Relaxed crystal structures

CeMo2O8 (P-3m1), relaxed in r2SCAN+D4:
{"group": "P-3m1", "cell": {"a": 6.26, "c": 5.023}, "sites": [["Ce", "1a", 0, 0, 0], ["Mo", "2d", "1/3", "2/3", 0.3377], ["O", "2d", "1/3", "2/3", 0.6765], ["O", "6i", 0.1754, 0.8246, 0.2348]]}

Hg2MoO4 (C2/c), relaxed in r2SCAN+D4:
{"group": "C2/c", "cell": {"a": 8.736, "b": 11.658, "c": 4.904, "beta": 114.92}, "sites": [["Hg", "8f", 0.1412, 0.1082, 0.4815], ["Mo", "4e", 0, 0.6013, 0.25], ["O", "8f", 0.135, 0.4514, 0.1438], ["O", "8f", 0.1418, 0.3062, 0.6975]]}
